Relaxed structures from a DFT study of these cases:
- aniline adsorbed on β-Si3N4(0001) with 6.0 Cl and 6.0 NH per nm²
- the reaction Cl* + aniline → NHPh* + HCl on β-Si3N4(0001) with 6.0 Cl and 6.0 NH per nm²
- the reaction aniline → NHPh* + H* (by N-H scission, opening one of the surface's Si-N bonds) on β-Si3N4(0001) with 6.0 Cl and 6.0 NH per nm²

They can include metastable forms and reference structures, such as a clean host or a free molecule. Learned potentials proposed many of the starting structures, and made any amorphous part.

A slab (C6Cl9H34N61Si45), relaxed in r2SCAN+rVV10 with the first 60 atoms held:
155
Lattice="13.1581 0 0 -6.5791 11.3953 0 0 0 30" pbc="T T F"
H 10.907 0.976 6
H 6.859 1.361 6
H 1.971 1.461 6
H 4.328 4.775 6
H 0.28 5.159 6
H 8.55 5.26 6
H -2.251 8.573 6
H 6.859 8.958 6
H 1.971 9.058 6
H 4.546 1.866 6.36
H -0.657 2.727 6.36
H 9.268 3.005 6.359
H -2.033 5.664 6.36
H 5.922 6.525 6.36
H 2.69 6.803 6.359
H 4.546 9.463 6.36
H -0.657 10.323 6.36
H -3.89 10.602 6.359
N 8.772 0 7.197
Si 10.487 0.212 7.197
Si 7.731 1.378 7.197
Si 1.52 2.207 7.197
N -0.203 2.392 7.197
N 4.609 2.426 7.197
N 8.752 2.779 7.197
N 2.193 3.798 7.197
Si 3.908 4.011 7.197
Si 1.152 5.177 7.197
Si 8.099 6.006 7.197
N -1.97 6.225 7.197
N 6.376 6.19 7.197
N 2.173 6.577 7.197
N -4.386 7.597 7.197
Si -2.672 7.809 7.197
Si 7.731 8.975 7.197
Si 1.52 9.804 7.197
N -0.203 9.989 7.197
N 4.609 10.023 7.197
N -4.406 10.375 7.197
N 4.386 0 8.649
N 10.985 1.02 8.649
N 1.97 1.372 8.649
N 6.782 1.406 8.649
Si 5.059 1.591 8.649
Si -1.152 2.42 8.649
Si 9.251 3.586 8.649
N -2.193 3.798 8.649
N 4.406 4.818 8.649
N 0.203 5.205 8.649
N 8.549 5.171 8.649
Si -1.52 5.39 8.649
Si 5.427 6.218 8.649
Si 2.672 7.384 8.649
N 4.386 7.597 8.649
N -2.173 8.617 8.649
N 1.97 8.969 8.649
N 6.782 9.003 8.649
Si 5.059 9.188 8.649
Si -1.152 10.017 8.649
Si -3.908 11.183 8.649
N 8.772 0 10.106
Si 10.488 0.205 10.098
Si 7.735 1.384 10.098
Si 1.513 2.209 10.099
N -0.214 2.388 10.097
N 4.618 2.418 10.098
N 8.755 2.789 10.096
N 2.193 3.798 10.104
Si 3.909 4.003 10.099
Si 1.157 5.182 10.098
Si 8.091 6.008 10.098
N -1.962 6.218 10.096
N 6.364 6.187 10.098
N 2.175 6.589 10.098
N -4.386 7.597 10.105
Si -2.67 7.803 10.098
Si 7.736 8.981 10.099
Si 1.511 9.806 10.099
N -0.215 9.985 10.1
N 4.617 10.015 10.098
N -4.404 10.386 10.098
N 1.981 1.383 11.55
N 0.207 5.19 11.55
N 8.561 5.181 11.549
N 4.386 0 11.647
N 10.969 1.025 11.551
N 6.786 1.392 11.55
Si 5.069 1.587 11.559
Si -1.159 2.413 11.556
Si 9.252 3.597 11.553
N -2.191 3.798 11.641
N 4.389 4.822 11.552
Si -1.509 5.385 11.554
Si 5.417 6.21 11.558
Si 2.668 7.396 11.559
N 4.385 7.597 11.649
N -2.189 8.621 11.55
N 1.98 8.981 11.554
N 6.785 8.986 11.551
Si 5.069 9.184 11.558
Si -1.161 10.01 11.562
Si -3.91 11.194 11.559
N -0.142 2.395 12.92
N 4.574 2.477 12.924
N 8.732 2.725 12.917
N 6.435 6.187 12.923
N -2.005 6.273 12.918
N 2.141 6.524 12.924
N -0.145 9.995 12.93
N 4.578 10.076 12.923
N -4.435 10.32 12.923
Si 10.465 0.22 12.992
Si 7.739 1.362 12.99
Si 1.537 2.219 12.996
Si 3.884 4.015 12.993
Si 1.156 5.153 12.991
Si 8.114 6.019 12.99
Si -2.696 7.812 12.989
Si 7.736 8.953 12.993
Si 1.533 9.823 12.994
N 8.772 0.002 13.064
N 2.191 3.798 13.059
N 8.768 7.594 13.057
H 4.551 1.942 13.784
H -0.599 2.658 13.784
H 9.186 2.991 13.781
H -2.004 5.746 13.782
H 5.979 6.451 13.787
H 2.608 6.779 13.785
H 4.579 9.548 13.786
H -0.597 10.259 13.798
H -3.987 10.591 13.791
Cl 10.97 1.096 14.799
Cl 2.047 1.349 14.79
Cl 6.726 1.384 14.785
Cl 4.385 4.893 14.801
Cl 0.142 5.149 14.797
Cl 8.624 5.145 14.797
Cl -2.191 8.69 14.783
Cl 2.046 8.947 14.802
Cl 6.727 8.95 14.801
N -0.755 10.5 17.111
H 0.13 10.952 17.28
H -0.744 9.523 17.355
H 5.69 1.725 17.539
H -3.166 9.483 17.547
C -1.883 11.211 17.498
C 4.746 1.205 17.663
C -3.11 10.559 17.672
C 3.602 1.915 17.997
C -4.247 11.279 18.009
H 3.664 2.99 18.119
H -5.185 10.753 18.141
C 2.387 1.263 18.175
H 1.496 1.822 18.433

A slab (C6Cl9H34N61Si45), relaxed in r2SCAN+rVV10 with the first 60 atoms held:
155
Lattice="13.1581 0 0 -6.5791 11.3953 0 0 0 30" pbc="T T F"
H 10.907 0.976 6
H 6.859 1.361 6
H 1.971 1.461 6
H 4.328 4.775 6
H 0.28 5.159 6
H 8.55 5.26 6
H -2.251 8.573 6
H 6.859 8.958 6
H 1.971 9.058 6
H 4.546 1.866 6.36
H -0.657 2.727 6.36
H 9.268 3.005 6.359
H -2.033 5.664 6.36
H 5.922 6.525 6.36
H 2.69 6.803 6.359
H 4.546 9.463 6.36
H -0.657 10.323 6.36
H -3.89 10.602 6.359
N 8.772 0 7.197
Si 10.487 0.212 7.197
Si 7.731 1.378 7.197
Si 1.52 2.207 7.197
N -0.203 2.392 7.197
N 4.609 2.426 7.197
N 8.752 2.779 7.197
N 2.193 3.798 7.197
Si 3.908 4.011 7.197
Si 1.152 5.177 7.197
Si 8.099 6.006 7.197
N -1.97 6.225 7.197
N 6.376 6.19 7.197
N 2.173 6.577 7.197
N -4.386 7.597 7.197
Si -2.672 7.809 7.197
Si 7.731 8.975 7.197
Si 1.52 9.804 7.197
N -0.203 9.989 7.197
N 4.609 10.023 7.197
N -4.406 10.375 7.197
N 4.386 0 8.649
N 10.985 1.02 8.649
N 1.97 1.372 8.649
N 6.782 1.406 8.649
Si 5.059 1.591 8.649
Si -1.152 2.42 8.649
Si 9.251 3.586 8.649
N -2.193 3.798 8.649
N 4.406 4.818 8.649
N 0.203 5.205 8.649
N 8.549 5.171 8.649
Si -1.52 5.39 8.649
Si 5.427 6.218 8.649
Si 2.672 7.384 8.649
N 4.386 7.597 8.649
N -2.173 8.617 8.649
N 1.97 8.969 8.649
N 6.782 9.003 8.649
Si 5.059 9.188 8.649
Si -1.152 10.017 8.649
Si -3.908 11.183 8.649
N 8.772 0 10.105
Si 10.489 0.205 10.099
Si 7.736 1.384 10.098
Si 1.512 2.209 10.098
N -0.215 2.389 10.098
N 4.616 2.418 10.096
N 8.755 2.79 10.098
N 2.192 3.799 10.106
Si 3.91 4.004 10.098
Si 1.157 5.183 10.098
Si 8.091 6.008 10.099
N -1.961 6.217 10.098
N 6.365 6.188 10.098
N 2.175 6.589 10.098
N -4.386 7.597 10.105
Si -2.67 7.802 10.098
Si 7.735 8.981 10.099
Si 1.513 9.806 10.098
N -0.214 9.985 10.097
N 4.618 10.016 10.098
N -4.405 10.387 10.098
N 6.785 1.389 11.549
N 4.39 4.823 11.548
N 10.969 1.025 11.552
N 1.982 1.384 11.551
Si 5.068 1.585 11.555
Si -1.16 2.413 11.558
Si 9.248 3.598 11.558
N -2.193 3.799 11.649
N 0.208 5.191 11.553
N 8.562 5.183 11.551
Si -1.51 5.387 11.558
Si 5.419 6.212 11.558
Si 2.67 7.396 11.559
N 4.386 7.597 11.647
N -2.188 8.621 11.551
N 1.981 8.981 11.55
N 6.786 8.988 11.551
Si 5.069 9.184 11.558
Si -1.161 10.009 11.556
Si -3.911 11.193 11.557
N -2.195 11.393 11.644
N -0.141 2.394 12.923
N 4.572 2.474 12.917
N 8.72 2.726 12.922
N 6.437 6.195 12.922
N -2.001 6.278 12.924
N 2.147 6.525 12.926
N -0.143 9.992 12.92
N 4.576 10.076 12.923
N -4.438 10.323 12.923
Si 10.463 0.219 12.993
Si 7.733 1.357 12.992
Si 1.538 2.225 12.991
Si 3.892 4.018 12.992
Si 1.162 5.156 12.99
Si 8.114 6.023 12.994
Si -2.694 7.817 12.993
Si 7.733 8.954 12.996
Si 1.535 9.821 12.991
N 8.771 0.002 13.06
N 2.195 3.8 13.063
N -4.386 7.598 13.06
H 4.586 1.952 13.784
H -0.601 2.649 13.787
H 9.171 2.994 13.787
H -2.032 5.741 13.781
H 5.98 6.453 13.788
H 2.622 6.773 13.786
H 4.574 9.546 13.786
H -0.601 10.254 13.784
H -3.973 10.581 13.785
Cl 10.965 1.098 14.798
Cl 2.042 1.353 14.803
Cl 6.722 1.354 14.796
Cl 4.405 4.887 14.782
Cl 8.624 5.149 14.798
Cl 0.14 5.157 14.799
Cl -2.191 8.697 14.797
Cl 2.042 8.945 14.79
Cl 6.719 8.94 14.795
H 1.589 4.622 17.146
H 2.021 7.001 17.195
H 3.768 8.742 17.258
C 3.039 6.742 17.469
C 4.025 7.718 17.504
H 2.696 3.494 17.678
N 2.359 4.439 17.77
C 3.345 5.414 17.786
C 5.333 7.397 17.855
H 6.098 8.162 17.884
C 4.659 5.097 18.152
C 5.637 6.079 18.179
H 4.909 4.071 18.4
H 6.65 5.81 18.456

A slab (C6Cl9H34N61Si45), relaxed in r2SCAN+rVV10 with the first 60 atoms held:
155
Lattice="13.1581 0 0 -6.5791 11.3953 0 0 0 30" pbc="T T F"
H 10.907 0.976 6
H 6.859 1.361 6
H 1.971 1.461 6
H 4.328 4.775 6
H 0.28 5.159 6
H 8.55 5.26 6
H -2.251 8.573 6
H 6.859 8.958 6
H 1.971 9.058 6
H 4.546 1.866 6.36
H -0.657 2.727 6.36
H 9.268 3.005 6.359
H -2.033 5.664 6.36
H 5.922 6.525 6.36
H 2.69 6.803 6.359
H 4.546 9.463 6.36
H -0.657 10.323 6.36
H -3.89 10.602 6.359
N 8.772 0 7.197
Si 10.487 0.212 7.197
Si 7.731 1.378 7.197
Si 1.52 2.207 7.197
N -0.203 2.392 7.197
N 4.609 2.426 7.197
N 8.752 2.779 7.197
N 2.193 3.798 7.197
Si 3.908 4.011 7.197
Si 1.152 5.177 7.197
Si 8.099 6.006 7.197
N -1.97 6.225 7.197
N 6.376 6.19 7.197
N 2.173 6.577 7.197
N -4.386 7.597 7.197
Si -2.672 7.809 7.197
Si 7.731 8.975 7.197
Si 1.52 9.804 7.197
N -0.203 9.989 7.197
N 4.609 10.023 7.197
N -4.406 10.375 7.197
N 4.386 0 8.649
N 10.985 1.02 8.649
N 1.97 1.372 8.649
N 6.782 1.406 8.649
Si 5.059 1.591 8.649
Si -1.152 2.42 8.649
Si 9.251 3.586 8.649
N -2.193 3.798 8.649
N 4.406 4.818 8.649
N 0.203 5.205 8.649
N 8.549 5.171 8.649
Si -1.52 5.39 8.649
Si 5.427 6.218 8.649
Si 2.672 7.384 8.649
N 4.386 7.597 8.649
N -2.173 8.617 8.649
N 1.97 8.969 8.649
N 6.782 9.003 8.649
Si 5.059 9.188 8.649
Si -1.152 10.017 8.649
Si -3.908 11.183 8.649
N 8.772 0 10.104
Si 10.488 0.206 10.098
Si 7.736 1.384 10.098
Si 1.512 2.209 10.097
N -0.214 2.389 10.097
N 4.616 2.418 10.098
N 8.756 2.789 10.096
N 2.193 3.798 10.106
Si 3.909 4.003 10.098
Si 1.157 5.183 10.098
Si 8.091 6.008 10.098
N -1.961 6.218 10.098
N 6.364 6.187 10.098
N 2.176 6.588 10.098
N -4.386 7.597 10.105
Si -2.669 7.803 10.098
Si 7.736 8.981 10.098
Si 1.512 9.806 10.099
N -0.215 9.984 10.098
N 4.618 10.015 10.098
N -4.404 10.387 10.097
N 10.969 1.025 11.55
N 6.786 1.391 11.548
N 4.386 -0.001 11.647
N 1.982 1.383 11.55
Si 5.071 1.586 11.558
Si -1.161 2.413 11.556
Si 9.249 3.596 11.556
N -2.192 3.799 11.645
N 4.387 4.825 11.551
N 0.207 5.187 11.552
N 8.561 5.181 11.55
Si -1.509 5.386 11.557
Si 5.418 6.212 11.557
Si 2.669 7.396 11.558
N 4.386 7.598 11.648
N -2.189 8.621 11.551
N 1.981 8.98 11.552
N 6.786 8.988 11.551
Si 5.069 9.186 11.558
Si -1.159 10.009 11.56
Si -3.908 11.192 11.557
N -0.143 2.394 12.921
N 4.574 2.478 12.922
N 8.726 2.723 12.918
N 6.436 6.19 12.922
N -2.001 6.277 12.923
N 2.143 6.522 12.923
N -0.142 9.989 12.926
N 4.579 10.079 12.923
N -4.434 10.32 12.922
Si 10.463 0.221 12.993
Si 7.733 1.358 12.994
Si 1.535 2.223 12.988
Si 3.885 4.016 12.991
Si 1.155 5.155 12.994
Si 8.115 6.019 12.993
Si -2.694 7.815 12.992
Si 7.735 8.952 12.992
Si 1.536 9.821 12.995
N 8.772 0 13.056
N 2.192 3.797 13.067
N 8.771 7.595 13.06
H 4.613 1.961 13.793
H -0.601 2.652 13.785
H 9.177 2.989 13.784
H -2.011 5.746 13.784
H 5.983 6.471 13.783
H 2.587 6.8 13.789
H 4.572 9.549 13.785
H -0.592 10.273 13.788
H -3.95 10.56 13.777
Cl 10.964 1.101 14.797
Cl 2.029 1.331 14.794
Cl 6.724 1.356 14.783
Cl 4.391 4.896 14.799
Cl 8.623 5.144 14.797
Cl 0.145 5.152 14.799
Cl -2.197 8.701 14.791
Cl 2.05 8.948 14.799
Cl 6.724 8.947 14.797
H 3.282 2.217 17.029
H -2.798 11.233 17.136
C 4.78 0.13 17.446
H -1.028 9.532 17.358
H 4.365 3.381 17.537
N 4.047 2.432 17.648
C -0.801 10.569 17.574
C 5.048 1.475 17.726
C 0.481 10.926 17.979
C 6.337 1.829 18.143
H 1.256 10.177 18.073
C 7.326 0.866 18.265
H 6.556 2.868 18.366
H 8.319 1.164 18.582

A slab (C6Cl9H34N61Si45), relaxed in r2SCAN+rVV10 with the first 60 atoms held:
155
Lattice="13.1581 0 0 -6.5791 11.3953 0 0 0 30" pbc="T T F"
H 10.907 0.976 6
H 6.859 1.361 6
H 1.971 1.461 6
H 4.328 4.775 6
H 0.28 5.159 6
H 8.55 5.26 6
H -2.251 8.573 6
H 6.859 8.958 6
H 1.971 9.058 6
H 4.546 1.866 6.36
H -0.657 2.727 6.36
H 9.268 3.005 6.359
H -2.033 5.664 6.36
H 5.922 6.525 6.36
H 2.69 6.803 6.359
H 4.546 9.463 6.36
H -0.657 10.323 6.36
H -3.89 10.602 6.359
N 8.772 0 7.197
Si 10.487 0.212 7.197
Si 7.731 1.378 7.197
Si 1.52 2.207 7.197
N -0.203 2.392 7.197
N 4.609 2.426 7.197
N 8.752 2.779 7.197
N 2.193 3.798 7.197
Si 3.908 4.011 7.197
Si 1.152 5.177 7.197
Si 8.099 6.006 7.197
N -1.97 6.225 7.197
N 6.376 6.19 7.197
N 2.173 6.577 7.197
N -4.386 7.597 7.197
Si -2.672 7.809 7.197
Si 7.731 8.975 7.197
Si 1.52 9.804 7.197
N -0.203 9.989 7.197
N 4.609 10.023 7.197
N -4.406 10.375 7.197
N 4.386 0 8.649
N 10.985 1.02 8.649
N 1.97 1.372 8.649
N 6.782 1.406 8.649
Si 5.059 1.591 8.649
Si -1.152 2.42 8.649
Si 9.251 3.586 8.649
N -2.193 3.798 8.649
N 4.406 4.818 8.649
N 0.203 5.205 8.649
N 8.549 5.171 8.649
Si -1.52 5.39 8.649
Si 5.427 6.218 8.649
Si 2.672 7.384 8.649
N 4.386 7.597 8.649
N -2.173 8.617 8.649
N 1.97 8.969 8.649
N 6.782 9.003 8.649
Si 5.059 9.188 8.649
Si -1.152 10.017 8.649
Si -3.908 11.183 8.649
N 8.772 0 10.104
Si 10.488 0.205 10.097
Si 7.735 1.384 10.099
Si 1.512 2.209 10.098
N -0.214 2.39 10.098
N 4.617 2.418 10.098
N 8.755 2.79 10.098
N 2.193 3.799 10.106
Si 3.91 4.004 10.099
Si 1.157 5.183 10.097
Si 8.092 6.007 10.099
N -1.962 6.217 10.098
N 6.365 6.187 10.097
N 2.177 6.587 10.097
N -4.386 7.597 10.104
Si -2.67 7.802 10.099
Si 7.736 8.981 10.098
Si 1.512 9.806 10.098
N -0.215 9.987 10.098
N 4.616 10.015 10.097
N -4.403 10.387 10.098
N 10.969 1.026 11.548
N 0.207 5.19 11.549
N 1.983 8.98 11.55
N 4.385 -0.001 11.649
N 1.98 1.383 11.552
N 6.785 1.389 11.552
Si 5.07 1.586 11.558
Si -1.162 2.414 11.557
Si 9.247 3.598 11.559
N -2.194 3.799 11.647
N 4.39 4.824 11.551
N 8.561 5.182 11.55
Si -1.511 5.386 11.558
Si 5.42 6.211 11.558
Si 2.672 7.396 11.555
N 4.387 7.597 11.645
N -2.189 8.621 11.552
N 6.786 8.989 11.55
Si 5.07 9.184 11.556
Si -1.161 10.009 11.558
Si -3.91 11.193 11.558
N -0.144 2.396 12.923
N 4.577 2.479 12.923
N 8.722 2.725 12.924
N 6.437 6.192 12.922
N -2.003 6.276 12.924
N 2.148 6.523 12.919
N -0.142 9.987 12.923
N 4.577 10.076 12.92
N -4.438 10.324 12.924
Si 10.464 0.219 12.987
Si 7.736 1.357 12.994
Si 1.534 2.225 12.991
Si 3.887 4.018 12.993
Si 1.159 5.157 12.988
Si 8.117 6.018 12.998
Si -2.695 7.815 12.994
Si 7.735 8.952 12.992
Si 1.537 9.818 12.992
N 8.771 -0.001 13.058
N 2.193 3.799 13.062
N -4.387 7.598 13.058
H 4.59 1.955 13.789
H -0.6 2.678 13.783
H 9.162 3.002 13.793
H -2.031 5.742 13.783
H 5.981 6.454 13.786
H 2.606 6.785 13.783
H 4.575 9.548 13.783
H -0.599 10.248 13.787
H -3.966 10.573 13.784
Cl 10.959 1.107 14.786
Cl 2.038 1.352 14.804
Cl 6.727 1.351 14.8
Cl 4.388 4.895 14.799
Cl 0.138 5.162 14.785
Cl 8.633 5.15 14.794
Cl -2.194 8.695 14.799
Cl 2.049 8.945 14.796
Cl 6.72 8.951 14.796
H -0.423 1.807 17.015
H 0.412 3.257 16.96
N -0.335 2.737 17.392
C -1.52 3.427 17.596
H -0.587 5.366 17.634
H 10.413 1.66 17.671
C 10.426 2.742 17.746
C -1.521 4.823 17.722
C 9.254 3.435 18.007
C -2.701 5.505 17.981
H 8.327 2.883 18.118
C 9.256 4.82 18.127
H -2.676 6.585 18.073
H 8.339 5.357 18.33

A slab (C6Cl9H34N61Si45), relaxed in r2SCAN+rVV10 with the first 60 atoms held:
155
Lattice="13.1581 0 0 -6.5791 11.3953 0 0 0 30" pbc="T T F"
H 10.907 0.976 6
H 6.859 1.361 6
H 1.971 1.461 6
H 4.328 4.775 6
H 0.28 5.159 6
H 8.55 5.26 6
H -2.251 8.573 6
H 6.859 8.958 6
H 1.971 9.058 6
H 4.546 1.866 6.36
H -0.657 2.727 6.36
H 9.268 3.005 6.359
H -2.033 5.664 6.36
H 5.922 6.525 6.36
H 2.69 6.803 6.359
H 4.546 9.463 6.36
H -0.657 10.323 6.36
H -3.89 10.602 6.359
N 8.772 0 7.197
Si 10.487 0.212 7.197
Si 7.731 1.378 7.197
Si 1.52 2.207 7.197
N -0.203 2.392 7.197
N 4.609 2.426 7.197
N 8.752 2.779 7.197
N 2.193 3.798 7.197
Si 3.908 4.011 7.197
Si 1.152 5.177 7.197
Si 8.099 6.006 7.197
N -1.97 6.225 7.197
N 6.376 6.19 7.197
N 2.173 6.577 7.197
N -4.386 7.597 7.197
Si -2.672 7.809 7.197
Si 7.731 8.975 7.197
Si 1.52 9.804 7.197
N -0.203 9.989 7.197
N 4.609 10.023 7.197
N -4.406 10.375 7.197
N 4.386 0 8.649
N 10.985 1.02 8.649
N 1.97 1.372 8.649
N 6.782 1.406 8.649
Si 5.059 1.591 8.649
Si -1.152 2.42 8.649
Si 9.251 3.586 8.649
N -2.193 3.798 8.649
N 4.406 4.818 8.649
N 0.203 5.205 8.649
N 8.549 5.171 8.649
Si -1.52 5.39 8.649
Si 5.427 6.218 8.649
Si 2.672 7.384 8.649
N 4.386 7.597 8.649
N -2.173 8.617 8.649
N 1.97 8.969 8.649
N 6.782 9.003 8.649
Si 5.059 9.188 8.649
Si -1.152 10.017 8.649
Si -3.908 11.183 8.649
N 8.772 0 10.103
Si 10.488 0.205 10.098
Si 7.736 1.384 10.098
Si 1.513 2.209 10.097
N -0.214 2.39 10.098
N 4.616 2.418 10.098
N 8.754 2.79 10.097
N 2.193 3.799 10.106
Si 3.91 4.004 10.099
Si 1.157 5.182 10.098
Si 8.092 6.008 10.098
N -1.961 6.217 10.098
N 6.364 6.187 10.098
N 2.176 6.588 10.098
N -4.386 7.597 10.105
Si -2.67 7.803 10.098
Si 7.735 8.981 10.099
Si 1.513 9.806 10.098
N -0.214 9.985 10.098
N 4.618 10.015 10.098
N -4.404 10.387 10.097
N 10.967 1.027 11.546
N 1.986 1.384 11.549
N 4.387 -0.001 11.648
N 6.785 1.39 11.55
Si 5.069 1.587 11.557
Si -1.162 2.412 11.557
Si 9.247 3.596 11.558
N 10.964 3.798 11.649
N 4.389 4.825 11.551
N 0.206 5.187 11.551
N 8.561 5.182 11.551
Si -1.511 5.385 11.558
Si 5.419 6.213 11.558
Si 2.67 7.396 11.558
N 4.386 7.597 11.649
N -2.189 8.621 11.551
N 1.983 8.98 11.55
N 6.786 8.987 11.551
Si 5.068 9.186 11.56
Si -1.158 10.009 11.558
Si -3.908 11.192 11.556
N -0.14 2.392 12.92
N 4.577 2.48 12.922
N 8.716 2.727 12.922
N 6.437 6.191 12.923
N -2 6.278 12.923
N 2.141 6.523 12.923
N -0.14 9.985 12.923
N 4.577 10.081 12.922
N -4.434 10.321 12.921
Si 10.464 0.226 12.992
Si 7.734 1.355 12.992
Si 1.537 2.224 12.987
Si 3.888 4.019 12.993
Si 1.157 5.154 12.991
Si 8.116 6.02 12.993
Si -2.693 7.816 12.993
Si 7.735 8.953 12.993
Si 1.54 9.819 12.993
N 8.77 0 13.053
N 2.194 3.798 13.064
N -4.386 7.597 13.062
H 4.593 1.956 13.788
H -0.605 2.615 13.791
H 9.192 2.972 13.781
H -2.02 5.743 13.782
H 5.982 6.464 13.785
H 2.592 6.794 13.788
H 4.585 9.562 13.791
H -0.596 10.254 13.786
H -3.961 10.57 13.78
Cl 10.955 1.116 14.78
Cl 2.048 1.342 14.795
Cl 6.723 1.345 14.798
Cl 4.388 4.895 14.799
Cl 8.629 5.145 14.797
Cl 0.145 5.152 14.8
Cl -2.193 8.697 14.798
Cl 2.055 8.951 14.798
Cl 6.724 8.959 14.796
H 0.833 2.526 17.074
H 0.682 0.121 17.429
H -0.418 3.566 17.462
N 0.021 2.68 17.65
C 12.793 0.289 17.658
H 5.744 9.602 17.721
C -0.84 1.6 17.782
C 5.354 10.609 17.82
C 10.967 1.797 18.09
C 4.008 10.808 18.111
C 10.116 0.714 18.249
H 10.587 2.808 18.197
H 3.341 9.965 18.236
H 9.072 0.89 18.479

A slab (C6Cl9H34N61Si45), relaxed in r2SCAN+rVV10 with the first 60 atoms held:
155
Lattice="13.1581 0 0 -6.5791 11.3953 0 0 0 30" pbc="T T F"
H 10.907 0.976 6
H 6.859 1.361 6
H 1.971 1.461 6
H 4.328 4.775 6
H 0.28 5.159 6
H 8.55 5.26 6
H -2.251 8.573 6
H 6.859 8.958 6
H 1.971 9.058 6
H 4.546 1.866 6.36
H -0.657 2.727 6.36
H 9.268 3.005 6.359
H -2.033 5.664 6.36
H 5.922 6.525 6.36
H 2.69 6.803 6.359
H 4.546 9.463 6.36
H -0.657 10.323 6.36
H -3.89 10.602 6.359
N 8.772 0 7.197
Si 10.487 0.212 7.197
Si 7.731 1.378 7.197
Si 1.52 2.207 7.197
N -0.203 2.392 7.197
N 4.609 2.426 7.197
N 8.752 2.779 7.197
N 2.193 3.798 7.197
Si 3.908 4.011 7.197
Si 1.152 5.177 7.197
Si 8.099 6.006 7.197
N -1.97 6.225 7.197
N 6.376 6.19 7.197
N 2.173 6.577 7.197
N -4.386 7.597 7.197
Si -2.672 7.809 7.197
Si 7.731 8.975 7.197
Si 1.52 9.804 7.197
N -0.203 9.989 7.197
N 4.609 10.023 7.197
N -4.406 10.375 7.197
N 4.386 0 8.649
N 10.985 1.02 8.649
N 1.97 1.372 8.649
N 6.782 1.406 8.649
Si 5.059 1.591 8.649
Si -1.152 2.42 8.649
Si 9.251 3.586 8.649
N -2.193 3.798 8.649
N 4.406 4.818 8.649
N 0.203 5.205 8.649
N 8.549 5.171 8.649
Si -1.52 5.39 8.649
Si 5.427 6.218 8.649
Si 2.672 7.384 8.649
N 4.386 7.597 8.649
N -2.173 8.617 8.649
N 1.97 8.969 8.649
N 6.782 9.003 8.649
Si 5.059 9.188 8.649
Si -1.152 10.017 8.649
Si -3.908 11.183 8.649
N 8.772 0 10.106
Si 10.488 0.205 10.098
Si 7.735 1.384 10.098
Si 1.513 2.21 10.097
N -0.214 2.388 10.098
N 4.618 2.419 10.098
N 8.754 2.79 10.097
N 2.193 3.799 10.105
Si 3.909 4.004 10.098
Si 1.157 5.183 10.099
Si 8.092 6.008 10.098
N -1.962 6.216 10.097
N 6.365 6.187 10.098
N 2.176 6.589 10.098
N -4.387 7.597 10.105
Si -2.67 7.803 10.098
Si 7.736 8.981 10.098
Si 1.512 9.806 10.099
N -0.215 9.987 10.099
N 4.617 10.015 10.098
N -4.405 10.388 10.098
N 1.982 1.384 11.55
N 8.563 5.182 11.55
N -2.19 8.622 11.549
N 4.385 0 11.648
N 10.97 1.024 11.551
N 6.785 1.39 11.55
Si 5.069 1.587 11.557
Si -1.16 2.412 11.557
Si 9.25 3.596 11.556
N -2.192 3.796 11.646
N 4.388 4.825 11.551
N 0.207 5.187 11.551
Si -1.51 5.385 11.556
Si 5.419 6.212 11.557
Si 2.67 7.397 11.558
N 4.386 7.598 11.648
N 1.984 8.982 11.552
N 6.786 8.989 11.551
Si 5.069 9.185 11.558
Si -1.16 10.009 11.56
Si -3.909 11.193 11.558
N -0.141 2.39 12.924
N 4.575 2.48 12.92
N 8.724 2.725 12.92
N 6.438 6.189 12.922
N -2.005 6.274 12.919
N 2.142 6.525 12.923
N -0.142 9.992 12.924
N 4.578 10.077 12.924
N -4.438 10.325 12.925
Si 10.464 0.221 12.993
Si 7.735 1.357 12.992
Si 1.537 2.227 12.987
Si 3.885 4.02 12.992
Si 1.155 5.158 12.994
Si 8.118 6.021 12.992
Si -2.69 7.817 12.994
Si 7.738 8.952 12.99
Si 1.535 9.82 12.995
N 8.771 0.001 13.062
N 2.192 3.801 13.061
N -4.386 7.597 13.057
H 4.582 1.953 13.785
H -0.596 2.667 13.784
H 9.175 2.993 13.786
H -1.992 5.753 13.786
H 5.98 6.448 13.786
H 2.592 6.795 13.788
H 4.561 9.543 13.783
H -0.602 10.229 13.795
H -3.944 10.555 13.779
Cl 10.967 1.099 14.798
Cl 2.061 1.354 14.795
Cl 6.721 1.363 14.792
Cl 4.387 4.894 14.798
Cl 8.625 5.149 14.798
Cl 0.144 5.154 14.798
Cl -2.191 8.692 14.784
Cl 2.043 8.948 14.8
Cl 6.72 8.945 14.798
H 4.365 0.534 17.118
H -4.522 11.206 17.062
H 0.143 11.235 17.335
C -1.971 10.924 17.449
H -4.996 9.674 17.532
C -0.645 10.53 17.573
C -3.006 10.03 17.75
N -4.333 10.421 17.664
C -0.32 9.246 17.997
H 0.716 8.945 18.088
C -2.673 8.743 18.189
C -1.347 8.36 18.305
H -3.466 8.042 18.428
H -1.114 7.355 18.639
